Relaxed structures from a DFT study of an adlayer of EtCp on Ir(211)

They can include metastable forms and reference structures, such as a clean host or a free molecule. Learned potentials proposed many of the starting structures, and made any amorphous part.

A slab (C49H63Ir120), relaxed in rev-vdW-DF2 with the first 60 atoms held:
232
Lattice="13.643 0 0 -2.7286 13.3674 0 0 0 30" pbc="T T F"
Ir 6.822 0 6
Ir -0.273 1.337 6
Ir 6.276 2.674 6
Ir -0.819 4.01 6
Ir 5.73 5.347 6
Ir -1.364 6.684 6
Ir 5.184 8.02 6
Ir -1.91 9.357 6
Ir 4.639 10.694 6
Ir -2.456 12.031 6
Ir 2.183 0.446 6.788
Ir 8.732 1.782 6.788
Ir 1.637 3.119 6.788
Ir 8.186 4.456 6.788
Ir 1.091 5.792 6.788
Ir 7.64 7.129 6.788
Ir 0.546 8.466 6.788
Ir 7.094 9.803 6.788
Ir 0 11.139 6.788
Ir 6.549 12.476 6.788
Ir 11.187 0.891 7.575
Ir 4.093 2.228 7.575
Ir 10.642 3.565 7.575
Ir 3.547 4.901 7.575
Ir 10.096 6.238 7.575
Ir 3.002 7.575 7.575
Ir 9.55 8.912 7.575
Ir 2.456 10.248 7.575
Ir 9.004 11.585 7.575
Ir 1.91 12.922 7.575
Ir 0 0 8.363
Ir 6.549 1.337 8.363
Ir -0.546 2.674 8.363
Ir 6.003 4.01 8.363
Ir -1.091 5.347 8.363
Ir 5.457 6.684 8.363
Ir -1.637 8.02 8.363
Ir 4.912 9.357 8.363
Ir -2.183 10.694 8.363
Ir 4.366 12.031 8.363
Ir 9.004 0.446 9.151
Ir 1.91 1.782 9.151
Ir 8.459 3.119 9.151
Ir 1.364 4.456 9.151
Ir 7.913 5.792 9.151
Ir 0.819 7.129 9.151
Ir 7.367 8.466 9.151
Ir 0.273 9.803 9.151
Ir 6.822 11.139 9.151
Ir -0.273 12.476 9.151
Ir 4.366 0.891 9.938
Ir 10.914 2.228 9.938
Ir 3.82 3.565 9.938
Ir 10.369 4.901 9.938
Ir 3.274 6.238 9.938
Ir 9.823 7.575 9.938
Ir 2.729 8.912 9.938
Ir 9.277 10.248 9.938
Ir 2.183 11.585 9.938
Ir 8.732 12.922 9.938
Ir 6.788 0.004 10.709
Ir 13.347 1.337 10.709
Ir 6.249 2.67 10.716
Ir 12.8 4.005 10.717
Ir 5.705 5.34 10.715
Ir 12.254 6.678 10.728
Ir 5.164 8.017 10.7
Ir 11.706 9.336 10.715
Ir 4.624 10.691 10.7
Ir 11.158 12.024 10.702
Ir 2.163 0.441 11.456
Ir 8.699 1.787 11.474
Ir 1.623 3.12 11.455
Ir 8.171 4.447 11.49
Ir 1.069 5.796 11.474
Ir 7.627 7.113 11.459
Ir 0.512 8.451 11.502
Ir 7.07 9.792 11.466
Ir -0.031 11.125 11.467
Ir 6.523 12.478 11.454
Ir 11.206 0.883 12.285
Ir 4.097 2.244 12.342
Ir 10.651 3.56 12.287
Ir 3.551 4.896 12.277
Ir 10.119 6.219 12.343
Ir 2.995 7.581 12.314
Ir 9.564 8.894 12.306
Ir 2.448 10.252 12.278
Ir 9.012 11.58 12.296
Ir 1.911 12.932 12.287
Ir 0.013 0.007 13.081
Ir 6.531 1.338 13.123
Ir -0.525 2.662 13.139
Ir 6.012 4.005 13.081
Ir -1.082 5.317 13.104
Ir 5.465 6.699 13.083
Ir 4.911 9.359 13.092
Ir -2.183 10.697 13.054
Ir 4.372 12.035 13.07
Ir 12.004 8.011 13.196
Ir 8.983 0.4 13.74
Ir 1.89 1.773 13.774
Ir 1.329 4.435 13.761
Ir 7.877 5.809 13.767
Ir 7.341 8.464 13.772
Ir 0.272 9.831 13.841
Ir 6.765 11.141 13.782
Ir -0.298 12.471 13.761
Ir 8.391 3.089 13.882
Ir 0.818 7.097 13.91
Ir 10.829 2.165 14.524
Ir 3.259 6.222 14.532
Ir 9.152 10.234 14.547
Ir 2.215 11.59 14.539
Ir 4.227 0.819 14.616
Ir 3.811 3.55 14.64
Ir 10.283 4.856 14.581
Ir 2.682 8.926 14.577
Ir 8.7 12.916 14.57
Ir 9.641 7.537 14.704
C -1.305 8.12 15.245
H 11.249 7.889 15.675
C -0.798 9.451 15.718
H -2.479 12.265 15.675
H -1.475 10.304 15.751
H -0.658 6.103 15.941
C -0.342 7.143 15.851
C 8.557 3.025 16.039
H 6.189 4.629 16.057
C 10.174 12.03 16.064
C 5.114 4.711 16.192
C 3.61 11.925 16.245
C 9.598 1.983 16.293
C 4.394 5.993 16.288
C 4.913 11.298 16.294
H 5.867 11.83 16.287
C 9.251 4.309 16.376
H 6.035 8.227 16.412
H 9.336 0.958 16.547
H 7.553 2.848 16.452
C 3.341 9.601 16.539
C 9.799 10.698 16.544
C 2.624 10.909 16.536
H 3.493 12.979 16.469
H 3.177 1.564 16.618
C 10.846 2.618 16.626
C 3.018 5.656 16.577
H 4.887 6.914 16.578
H 8.538 8.632 16.601
C 4.767 9.956 16.553
C 3.723 0.613 16.731
C 4.279 3.671 16.713
C 10.628 4.065 16.709
C 2.931 4.179 16.702
H 10.573 9.958 16.735
C 9.307 12.992 16.691
H 1.543 2.521 16.781
H 8.704 5.155 16.783
C 9.023 7.665 16.825
H 12.396 0.633 16.876
H 0.828 4.108 16.95
C -0.026 9.169 16.915
H -0.945 12.806 16.869
H 7.083 6.498 16.985
C 0.199 7.825 17.042
H 6.791 9.691 16.995
H 2.322 6.306 17.088
C 5.865 9.105 17.058
H 1.724 11.09 17.12
H 11.666 2.167 17.179
H 4.627 2.764 17.188
C 1.703 3.506 17.249
H 2.993 8.805 17.209
H 12.566 4.666 17.337
C 0.016 13.033 17.327
H 11.322 5.919 17.545
C 7.999 6.814 17.48
C 11.518 4.843 17.63
H 0.241 9.926 17.65
C 8.786 10.931 17.575
H 5.705 1.284 17.68
C 8.48 12.264 17.665
C 4.783 0.705 17.764
H 10.955 8.428 17.815
C 10.029 7.862 17.905
H 0.657 6.085 18.216
H 8.396 10.144 18.219
H 6.534 13.013 18.186
C 0.68 7.18 18.316
H -1.808 10.925 18.349
H 1.73 7.457 18.531
C 5.588 8.716 18.521
H 6.809 4.219 18.609
H 4.78 7.971 18.602
C 0.426 12.666 18.582
C 7.536 12.9 18.644
C 1.766 3.346 18.775
H 5.664 5.564 18.805
C 8.327 6.595 18.792
C 1.718 13.291 18.829
H 10.605 0.561 18.857
C 9.593 7.259 19.047
H 6.485 8.297 18.992
H 2.579 2.661 19.059
C 11.328 4.39 19.087
H 5.272 9.605 19.089
H -2.336 12.425 19.127
H 0.821 2.931 19.16
H 11.585 3.327 19.215
H 1.943 4.312 19.275
C 6.43 4.968 19.323
C -1.74 11.512 19.276
H 10.283 4.526 19.402
H -1.218 7.31 19.386
C -0.165 7.584 19.534
C -0.292 11.849 19.615
H -0.121 8.668 19.707
H 2.304 13.16 19.741
H 11.969 4.974 19.764
C 7.564 5.846 19.845
H 0.278 10.917 19.805
H 6.963 11.121 19.778
H 10.104 7.261 20.011
C 7.386 12.121 19.952
H 5.934 4.43 20.145
H -2.212 10.922 20.075
H 8.276 5.225 20.421
H 0.202 7.081 20.442
H 8.359 11.992 20.447
H 7.162 6.568 20.583
H -0.253 12.396 20.576
H 6.713 12.65 20.643

A slab (C49H63Ir120), relaxed in rev-vdW-DF2 with the first 60 atoms held:
232
Lattice="13.643 0 0 -2.7286 13.3674 0 0 0 30" pbc="T T F"
Ir 6.822 0 6
Ir -0.273 1.337 6
Ir 6.276 2.674 6
Ir -0.819 4.01 6
Ir 5.73 5.347 6
Ir -1.364 6.684 6
Ir 5.184 8.02 6
Ir -1.91 9.357 6
Ir 4.639 10.694 6
Ir -2.456 12.031 6
Ir 2.183 0.446 6.788
Ir 8.732 1.782 6.788
Ir 1.637 3.119 6.788
Ir 8.186 4.456 6.788
Ir 1.091 5.792 6.788
Ir 7.64 7.129 6.788
Ir 0.546 8.466 6.788
Ir 7.094 9.803 6.788
Ir 0 11.139 6.788
Ir 6.549 12.476 6.788
Ir 11.187 0.891 7.575
Ir 4.093 2.228 7.575
Ir 10.642 3.565 7.575
Ir 3.547 4.901 7.575
Ir 10.096 6.238 7.575
Ir 3.002 7.575 7.575
Ir 9.55 8.912 7.575
Ir 2.456 10.248 7.575
Ir 9.004 11.585 7.575
Ir 1.91 12.922 7.575
Ir 0 0 8.363
Ir 6.549 1.337 8.363
Ir -0.546 2.674 8.363
Ir 6.003 4.01 8.363
Ir -1.091 5.347 8.363
Ir 5.457 6.684 8.363
Ir -1.637 8.02 8.363
Ir 4.912 9.357 8.363
Ir -2.183 10.694 8.363
Ir 4.366 12.031 8.363
Ir 9.004 0.446 9.151
Ir 1.91 1.782 9.151
Ir 8.459 3.119 9.151
Ir 1.364 4.456 9.151
Ir 7.913 5.792 9.151
Ir 0.819 7.129 9.151
Ir 7.367 8.466 9.151
Ir 0.273 9.803 9.151
Ir 6.822 11.139 9.151
Ir -0.273 12.476 9.151
Ir 4.366 0.891 9.938
Ir 10.914 2.228 9.938
Ir 3.82 3.565 9.938
Ir 10.369 4.901 9.938
Ir 3.274 6.238 9.938
Ir 9.823 7.575 9.938
Ir 2.729 8.912 9.938
Ir 9.277 10.248 9.938
Ir 2.183 11.585 9.938
Ir 8.732 12.922 9.938
Ir 13.346 1.345 10.714
Ir 6.255 2.675 10.716
Ir 12.807 4.008 10.716
Ir 5.708 5.339 10.719
Ir 12.253 6.675 10.73
Ir 5.166 8.023 10.724
Ir 11.707 9.337 10.71
Ir 4.631 10.691 10.725
Ir 11.172 12.03 10.687
Ir 4.067 13.365 10.723
Ir 2.152 0.448 11.445
Ir 8.7 1.778 11.467
Ir 1.62 3.137 11.478
Ir 8.172 4.448 11.479
Ir 1.068 5.794 11.501
Ir 7.625 7.12 11.456
Ir 0.513 8.447 11.5
Ir 7.058 9.796 11.475
Ir -0.035 11.129 11.452
Ir 6.514 12.471 11.462
Ir 2.468 10.251 12.246
Ir 11.2 0.886 12.289
Ir 4.11 2.241 12.309
Ir 10.647 3.561 12.285
Ir 3.557 4.887 12.276
Ir 10.104 6.22 12.336
Ir 3.02 7.558 12.287
Ir 9.556 8.905 12.297
Ir 8.998 11.586 12.286
Ir 1.925 12.943 12.264
Ir 11.433 10.712 13.037
Ir 0.001 0.012 13.076
Ir 6.539 1.35 13.116
Ir -0.522 2.679 13.126
Ir 6.003 4.01 13.134
Ir 12.54 5.317 13.085
Ir 5.481 6.683 13.108
Ir 11.977 8.024 13.188
Ir 4.354 12.051 13.277
Ir 4.926 9.33 13.366
Ir 9.014 0.437 13.738
Ir 1.893 1.732 13.747
Ir 7.883 5.798 13.773
Ir 7.387 8.44 13.77
Ir 0.209 9.843 13.818
Ir 6.798 11.152 13.818
Ir -0.326 12.485 13.76
Ir 8.396 3.103 13.873
Ir 1.302 4.494 13.902
Ir 0.755 7.115 13.895
Ir 10.845 2.182 14.533
Ir 3.275 6.241 14.518
Ir 2.566 8.925 14.504
Ir 9.208 10.246 14.547
Ir 2.022 11.549 14.478
Ir 4.277 0.825 14.571
Ir 3.699 3.504 14.568
Ir 10.302 4.866 14.58
Ir 8.76 12.937 14.584
Ir 9.665 7.535 14.709
C -1.364 8.206 15.242
C 4.593 11.978 15.486
C 5.039 9.645 15.613
C 5.719 10.995 15.596
H 11.189 8.078 15.689
C -0.767 9.51 15.707
C -0.463 7.181 15.835
H -1.405 10.391 15.799
H -2.452 12.346 15.817
H 4.759 13.005 15.836
H -0.854 6.165 15.896
C 8.558 3.065 16.026
C 3.621 9.86 16.039
C 3.366 11.325 16.027
C 1.534 4.725 16.068
H 5.364 7.585 16.139
H 6.811 8.587 16.134
C 10.182 12.076 16.136
C 9.58 2.006 16.289
H 0.586 2.397 16.444
H 7.541 2.933 16.413
C 2.372 3.533 16.378
C 9.264 4.335 16.371
C 2.402 5.91 16.375
C 5.741 8.58 16.416
H 6.432 11.162 16.423
H 9.308 0.983 16.541
H 0.512 4.704 16.46
H 2 1.38 16.616
C 10.832 2.626 16.637
C 3.73 5.441 16.636
H 8.642 8.642 16.639
C 9.81 10.719 16.557
C 4.42 0.706 16.716
H 3.917 1.684 16.735
C 3.724 3.978 16.678
C 10.631 4.074 16.722
C 9.256 12.995 16.74
H 8.719 5.183 16.772
H 2.029 6.851 16.76
C 9.097 7.657 16.845
H 10.595 10.002 16.791
C 1.587 2.35 16.912
C 0.037 9.18 16.88
H 3.271 9.316 16.931
H 2.897 11.766 16.914
H 12.297 0.642 16.968
H 7.151 6.493 16.989
C 0.109 7.819 17.043
H 4.526 6.032 17.084
H 6.501 1.503 17.177
H 11.636 2.169 17.208
H 4.469 3.428 17.256
H -0.108 12.788 17.261
H 12.563 4.643 17.402
C 5.689 0.838 17.462
C 8.057 6.821 17.497
C 8.717 10.899 17.518
C 0.905 13.101 17.514
H 11.33 5.912 17.58
H 0.422 9.934 17.568
C 8.383 12.225 17.633
C 11.509 4.834 17.665
C 10.097 7.848 17.935
H 11.024 8.417 17.854
C 5.593 8.835 17.929
H 6.36 12.835 18.036
H 8.264 10.082 18.078
H 0.684 6.075 18.189
H 5.613 9.913 18.152
H 4.641 8.438 18.315
C 1.462 2.415 18.44
C 0.4 7.124 18.351
H 6.683 4.401 18.488
H 6.406 8.353 18.49
C 7.345 12.814 18.545
C 5.624 0.067 18.589
C 1.607 12.75 18.635
H 10.324 0.503 18.74
H 2.411 7.879 18.749
H 0.799 1.616 18.806
H 1.045 3.382 18.767
C 8.368 6.61 18.813
H 2.444 2.283 18.921
H 5.626 5.772 18.9
H -0.565 7.077 18.895
H -0.744 11.179 18.934
C 11.285 4.383 19.116
C 9.638 7.267 19.078
C 1.43 7.811 19.245
H 11.557 3.325 19.258
C 6.385 5.085 19.3
H 10.231 4.505 19.404
H 3.664 13.355 19.36
H 1.117 8.831 19.511
H 1.692 10.892 19.691
H 6.878 11.027 19.722
H 11.898 4.983 19.806
C 7.587 5.851 19.844
C -0.341 11.64 19.849
C 1.169 11.865 19.764
C 7.192 12.068 19.874
H 10.136 7.283 20.05
H -0.868 12.596 19.992
H 5.906 4.484 20.087
H 1.567 7.251 20.182
H 8.27 5.15 20.36
H 8.145 12.052 20.424
H 6.436 12.556 20.506
H 7.253 6.55 20.635
H -0.597 10.981 20.692
H 1.526 12.304 20.713

A slab (C49H63Ir120), relaxed in rev-vdW-DF2 with the first 60 atoms held:
232
Lattice="13.643 0 0 -2.7286 13.3674 0 0 0 30" pbc="T T F"
Ir 6.822 0 6
Ir -0.273 1.337 6
Ir 6.276 2.674 6
Ir -0.819 4.01 6
Ir 5.73 5.347 6
Ir -1.364 6.684 6
Ir 5.184 8.02 6
Ir -1.91 9.357 6
Ir 4.639 10.694 6
Ir -2.456 12.031 6
Ir 2.183 0.446 6.788
Ir 8.732 1.782 6.788
Ir 1.637 3.119 6.788
Ir 8.186 4.456 6.788
Ir 1.091 5.792 6.788
Ir 7.64 7.129 6.788
Ir 0.546 8.466 6.788
Ir 7.094 9.803 6.788
Ir 0 11.139 6.788
Ir 6.549 12.476 6.788
Ir 11.187 0.891 7.575
Ir 4.093 2.228 7.575
Ir 10.642 3.565 7.575
Ir 3.547 4.901 7.575
Ir 10.096 6.238 7.575
Ir 3.002 7.575 7.575
Ir 9.55 8.912 7.575
Ir 2.456 10.248 7.575
Ir 9.004 11.585 7.575
Ir 1.91 12.922 7.575
Ir 0 0 8.363
Ir 6.549 1.337 8.363
Ir -0.546 2.674 8.363
Ir 6.003 4.01 8.363
Ir -1.091 5.347 8.363
Ir 5.457 6.684 8.363
Ir -1.637 8.02 8.363
Ir 4.912 9.357 8.363
Ir -2.183 10.694 8.363
Ir 4.366 12.031 8.363
Ir 9.004 0.446 9.151
Ir 1.91 1.782 9.151
Ir 8.459 3.119 9.151
Ir 1.364 4.456 9.151
Ir 7.913 5.792 9.151
Ir 0.819 7.129 9.151
Ir 7.367 8.466 9.151
Ir 0.273 9.803 9.151
Ir 6.822 11.139 9.151
Ir -0.273 12.476 9.151
Ir 4.366 0.891 9.938
Ir 10.914 2.228 9.938
Ir 3.82 3.565 9.938
Ir 10.369 4.901 9.938
Ir 3.274 6.238 9.938
Ir 9.823 7.575 9.938
Ir 2.729 8.912 9.938
Ir 9.277 10.248 9.938
Ir 2.183 11.585 9.938
Ir 8.732 12.922 9.938
Ir 13.346 1.345 10.714
Ir 6.255 2.675 10.716
Ir 12.807 4.008 10.716
Ir 5.708 5.339 10.719
Ir 12.253 6.675 10.73
Ir 5.166 8.023 10.724
Ir 11.707 9.337 10.71
Ir 4.63 10.691 10.725
Ir 11.172 12.03 10.687
Ir 4.066 13.365 10.723
Ir 2.152 0.448 11.445
Ir 8.7 1.778 11.467
Ir 1.62 3.136 11.478
Ir 8.172 4.448 11.479
Ir 1.068 5.794 11.501
Ir 7.625 7.12 11.456
Ir 0.513 8.447 11.5
Ir 7.058 9.796 11.474
Ir -0.035 11.129 11.452
Ir 6.514 12.472 11.462
Ir 2.468 10.251 12.245
Ir 11.2 0.886 12.289
Ir 4.11 2.241 12.309
Ir 10.647 3.561 12.285
Ir 3.557 4.887 12.276
Ir 10.104 6.22 12.336
Ir 3.02 7.558 12.287
Ir 9.556 8.905 12.297
Ir 8.998 11.586 12.286
Ir 1.925 12.943 12.264
Ir 11.433 10.712 13.038
Ir 0 0.012 13.076
Ir 6.539 1.35 13.115
Ir -0.522 2.679 13.126
Ir 6.003 4.01 13.133
Ir 12.54 5.317 13.085
Ir 5.481 6.683 13.108
Ir 11.977 8.024 13.188
Ir 4.354 12.051 13.276
Ir 4.926 9.33 13.366
Ir 9.014 0.438 13.738
Ir 1.893 1.732 13.747
Ir 7.883 5.798 13.773
Ir 7.386 8.44 13.77
Ir 0.209 9.843 13.819
Ir 6.798 11.152 13.817
Ir -0.326 12.485 13.76
Ir 8.396 3.103 13.873
Ir 1.302 4.494 13.902
Ir 0.756 7.115 13.895
Ir 10.845 2.182 14.533
Ir 3.275 6.241 14.518
Ir 2.566 8.925 14.503
Ir 9.207 10.247 14.547
Ir 2.022 11.549 14.478
Ir 4.277 0.825 14.571
Ir 3.699 3.504 14.568
Ir 10.302 4.866 14.58
Ir 8.759 12.937 14.584
Ir 9.665 7.536 14.708
C -1.364 8.206 15.242
C 4.593 11.978 15.486
C 5.039 9.645 15.612
C 5.719 10.995 15.595
H 11.189 8.077 15.689
C -0.767 9.51 15.707
C -0.462 7.181 15.835
H -1.405 10.391 15.799
H -2.455 12.349 15.821
H 4.76 13.005 15.835
H -0.852 6.165 15.896
C 8.559 3.066 16.027
C 3.621 9.86 16.038
C 3.367 11.326 16.026
C 1.534 4.724 16.068
H 5.365 7.585 16.139
H 6.81 8.588 16.134
C 10.179 12.078 16.139
C 9.581 2.008 16.29
H 0.587 2.395 16.443
H 7.541 2.934 16.415
C 2.372 3.532 16.377
C 9.264 4.337 16.371
C 2.402 5.909 16.374
C 5.741 8.581 16.416
H 6.432 11.162 16.422
H 9.309 0.985 16.541
H 0.512 4.703 16.459
H 2.002 1.379 16.616
C 10.833 2.629 16.636
C 3.729 5.441 16.635
H 8.643 8.642 16.637
C 9.809 10.72 16.557
C 4.423 0.708 16.715
H 3.919 1.685 16.735
C 3.724 3.978 16.677
C 10.631 4.077 16.721
C 9.251 12.995 16.741
H 8.718 5.184 16.772
H 2.028 6.85 16.76
C 9.097 7.657 16.843
H 10.595 10.004 16.792
C 1.587 2.349 16.911
C 0.037 9.18 16.881
H 3.272 9.316 16.931
H 2.898 11.767 16.914
H 12.289 0.642 16.97
H 7.149 6.496 16.987
C 0.11 7.819 17.043
H 4.525 6.032 17.084
H 6.504 1.505 17.172
H 11.638 2.173 17.207
H 4.47 3.428 17.256
H -0.104 12.789 17.263
H 12.563 4.645 17.402
C 5.692 0.84 17.459
C 8.055 6.823 17.495
C 8.714 10.897 17.517
C 0.909 13.102 17.515
H 11.332 5.916 17.577
H 0.421 9.934 17.568
C 8.377 12.223 17.632
C 11.51 4.837 17.663
C 10.096 7.849 17.935
H 11.023 8.417 17.853
C 5.592 8.837 17.929
H 6.353 12.833 18.029
H 8.262 10.079 18.076
H 0.68 6.073 18.189
H 5.605 9.916 18.15
H 4.642 8.436 18.315
C 1.461 2.415 18.439
C 0.401 7.124 18.351
H 6.634 4.44 18.482
H 6.407 8.361 18.49
C 7.336 12.809 18.542
C 5.63 0.068 18.585
C 1.614 12.75 18.634
H 10.314 0.498 18.74
H 2.417 7.868 18.744
H 0.799 1.614 18.805
H 1.042 3.381 18.766
C 8.364 6.614 18.812
H 2.443 2.285 18.921
H 5.609 5.826 18.921
H -0.562 7.081 18.897
H -0.737 11.182 18.939
C 11.284 4.389 19.116
C 9.635 7.269 19.078
C 1.437 7.807 19.242
H 11.553 3.33 19.258
C 6.359 5.12 19.305
H 10.231 4.514 19.403
H 3.673 13.356 19.355
H 1.129 8.828 19.507
H 1.702 10.889 19.683
H 6.865 11.02 19.713
H 11.9 4.988 19.805
C 7.582 5.857 19.843
C 1.18 11.862 19.762
C -0.33 11.639 19.854
C 7.177 12.062 19.869
H 10.132 7.286 20.05
H -0.855 12.594 20.002
H 5.878 4.519 20.09
H 1.572 7.247 20.179
H 8.257 5.137 20.342
H 8.127 12.046 20.424
H 6.417 12.548 20.498
H 7.27 6.552 20.647
H -0.582 10.976 20.695
H 1.542 12.297 20.711

A slab (C49H63Ir120), relaxed in rev-vdW-DF2 with the first 60 atoms held:
232
Lattice="13.643 0 0 -2.7286 13.3674 0 0 0 30" pbc="T T F"
Ir 6.822 0 6
Ir -0.273 1.337 6
Ir 6.276 2.674 6
Ir -0.819 4.01 6
Ir 5.73 5.347 6
Ir -1.364 6.684 6
Ir 5.184 8.02 6
Ir -1.91 9.357 6
Ir 4.639 10.694 6
Ir -2.456 12.031 6
Ir 2.183 0.446 6.788
Ir 8.732 1.782 6.788
Ir 1.637 3.119 6.788
Ir 8.186 4.456 6.788
Ir 1.091 5.792 6.788
Ir 7.64 7.129 6.788
Ir 0.546 8.466 6.788
Ir 7.094 9.803 6.788
Ir 0 11.139 6.788
Ir 6.549 12.476 6.788
Ir 11.187 0.891 7.575
Ir 4.093 2.228 7.575
Ir 10.642 3.565 7.575
Ir 3.547 4.901 7.575
Ir 10.096 6.238 7.575
Ir 3.002 7.575 7.575
Ir 9.55 8.912 7.575
Ir 2.456 10.248 7.575
Ir 9.004 11.585 7.575
Ir 1.91 12.922 7.575
Ir 0 0 8.363
Ir 6.549 1.337 8.363
Ir -0.546 2.674 8.363
Ir 6.003 4.01 8.363
Ir -1.091 5.347 8.363
Ir 5.457 6.684 8.363
Ir -1.637 8.02 8.363
Ir 4.912 9.357 8.363
Ir -2.183 10.694 8.363
Ir 4.366 12.031 8.363
Ir 9.004 0.446 9.151
Ir 1.91 1.782 9.151
Ir 8.459 3.119 9.151
Ir 1.364 4.456 9.151
Ir 7.913 5.792 9.151
Ir 0.819 7.129 9.151
Ir 7.367 8.466 9.151
Ir 0.273 9.803 9.151
Ir 6.822 11.139 9.151
Ir -0.273 12.476 9.151
Ir 4.366 0.891 9.938
Ir 10.914 2.228 9.938
Ir 3.82 3.565 9.938
Ir 10.369 4.901 9.938
Ir 3.274 6.238 9.938
Ir 9.823 7.575 9.938
Ir 2.729 8.912 9.938
Ir 9.277 10.248 9.938
Ir 2.183 11.585 9.938
Ir 8.732 12.922 9.938
Ir 13.347 1.345 10.714
Ir 6.255 2.675 10.716
Ir 12.807 4.008 10.716
Ir 5.707 5.339 10.719
Ir 12.254 6.675 10.73
Ir 5.166 8.023 10.724
Ir 11.708 9.337 10.71
Ir 4.631 10.691 10.725
Ir 11.172 12.03 10.687
Ir 4.066 13.365 10.723
Ir 2.152 0.448 11.445
Ir 8.7 1.778 11.466
Ir 1.62 3.137 11.478
Ir 8.172 4.448 11.479
Ir 1.069 5.794 11.501
Ir 7.625 7.12 11.456
Ir 0.513 8.447 11.501
Ir 7.058 9.796 11.474
Ir -0.035 11.129 11.452
Ir 6.514 12.472 11.462
Ir 2.468 10.251 12.245
Ir 11.2 0.887 12.289
Ir 4.111 2.242 12.31
Ir 10.648 3.561 12.285
Ir 3.558 4.888 12.278
Ir 10.105 6.22 12.335
Ir 3.021 7.557 12.289
Ir 9.556 8.906 12.296
Ir 8.998 11.586 12.285
Ir 1.925 12.944 12.264
Ir 11.433 10.713 13.037
Ir 0.001 0.012 13.076
Ir 6.54 1.351 13.115
Ir -0.522 2.679 13.125
Ir 6.004 4.011 13.134
Ir 12.541 5.318 13.084
Ir 5.482 6.683 13.109
Ir 11.979 8.024 13.187
Ir 4.354 12.052 13.276
Ir 4.925 9.332 13.364
Ir 9.015 0.438 13.738
Ir 1.893 1.733 13.747
Ir 7.885 5.799 13.772
Ir 7.387 8.441 13.769
Ir 0.209 9.843 13.819
Ir 6.798 11.152 13.817
Ir -0.326 12.485 13.761
Ir 8.397 3.104 13.872
Ir 1.302 4.495 13.903
Ir 0.756 7.116 13.897
Ir 10.847 2.183 14.534
Ir 3.277 6.241 14.524
Ir 2.566 8.925 14.504
Ir 9.208 10.248 14.547
Ir 2.022 11.55 14.478
Ir 4.276 0.825 14.573
Ir 3.699 3.505 14.57
Ir 10.305 4.867 14.578
Ir 8.76 12.937 14.584
Ir 9.669 7.538 14.704
C -1.368 8.204 15.241
C 4.595 11.981 15.485
C 5.035 9.647 15.61
C 5.719 10.995 15.595
H 11.186 8.073 15.692
C -0.774 9.511 15.704
C -0.465 7.183 15.838
H -1.415 10.39 15.792
H -2.455 12.351 15.822
H 4.764 13.007 15.834
H -0.852 6.165 15.9
C 8.562 3.069 16.024
C 3.618 9.865 16.038
C 3.367 11.331 16.026
C 1.532 4.722 16.07
H 5.356 7.585 16.127
H 6.803 8.585 16.126
C 10.179 12.08 16.139
C 9.585 2.012 16.291
H 0.593 2.384 16.436
H 7.545 2.94 16.411
C 2.372 3.531 16.378
C 9.265 4.34 16.366
C 2.399 5.908 16.38
C 5.734 8.578 16.408
H 6.432 11.16 16.423
H 9.314 0.989 16.545
H 0.51 4.7 16.461
H 2.012 1.377 16.623
C 10.836 2.636 16.638
C 3.726 5.442 16.648
H 8.64 8.644 16.625
C 9.807 10.722 16.557
C 4.438 0.716 16.719
H 3.924 1.688 16.738
C 3.723 3.978 16.681
C 10.631 4.083 16.723
C 9.252 12.997 16.742
H 8.716 5.187 16.765
H 2.023 6.849 16.763
C 9.091 7.656 16.832
H 10.593 10.005 16.793
C 1.59 2.345 16.911
H 7.143 6.495 16.931
C 0.026 9.185 16.881
H 3.268 9.322 16.93
H 2.898 11.773 16.912
H 12.289 0.645 16.97
C 0.103 7.825 17.046
H 6.517 1.535 17.135
H 4.515 6.034 17.112
H 11.642 2.182 17.209
H 4.468 3.426 17.257
H -0.07 12.786 17.307
C 5.718 0.864 17.44
H 12.553 4.65 17.438
C 8.037 6.823 17.461
C 8.713 10.9 17.517
C 0.945 13.11 17.539
H 11.321 5.924 17.585
H 0.404 9.941 17.57
C 8.379 12.225 17.633
C 11.495 4.845 17.678
C 10.07 7.846 17.941
H 10.999 8.413 17.877
C 5.587 8.824 17.923
H 6.356 12.836 18.038
H 8.26 10.081 18.076
H 0.684 6.086 18.197
H 5.604 9.901 18.153
H 4.637 8.422 18.307
C 1.454 2.417 18.438
H 6.171 4.861 18.365
C 0.394 7.134 18.356
H 6.402 8.342 18.478
C 7.34 12.813 18.546
C 5.683 0.1 18.571
C 1.674 12.771 18.647
H 10.32 0.502 18.743
H 0.796 1.612 18.803
H 1.024 3.38 18.758
C 8.319 6.613 18.785
H 2.4 7.9 18.756
H 2.433 2.298 18.927
H 7.554 3.884 18.89
H -0.571 7.082 18.898
H -0.663 11.196 19.021
C 11.237 4.402 19.127
C 9.582 7.268 19.076
C 6.806 4.618 19.23
H 6.468 0.032 19.329
H 11.487 3.34 19.275
C 1.419 7.83 19.25
H 10.181 4.546 19.397
H 1.1 8.849 19.51
H 1.795 10.91 19.695
H 6.874 11.025 19.722
H 11.85 4.992 19.826
C 7.484 5.872 19.791
C 1.274 11.883 19.789
C -0.232 11.657 19.923
C 7.189 12.067 19.875
H 6.171 4.133 19.985
H 10.057 7.284 20.058
H -0.755 12.612 20.083
H 6.711 6.548 20.205
H 1.555 7.274 20.19
H 8.142 12.049 20.424
H 6.433 12.554 20.509
H 8.12 5.596 20.651
H 1.662 12.32 20.726
H -0.458 10.996 20.773
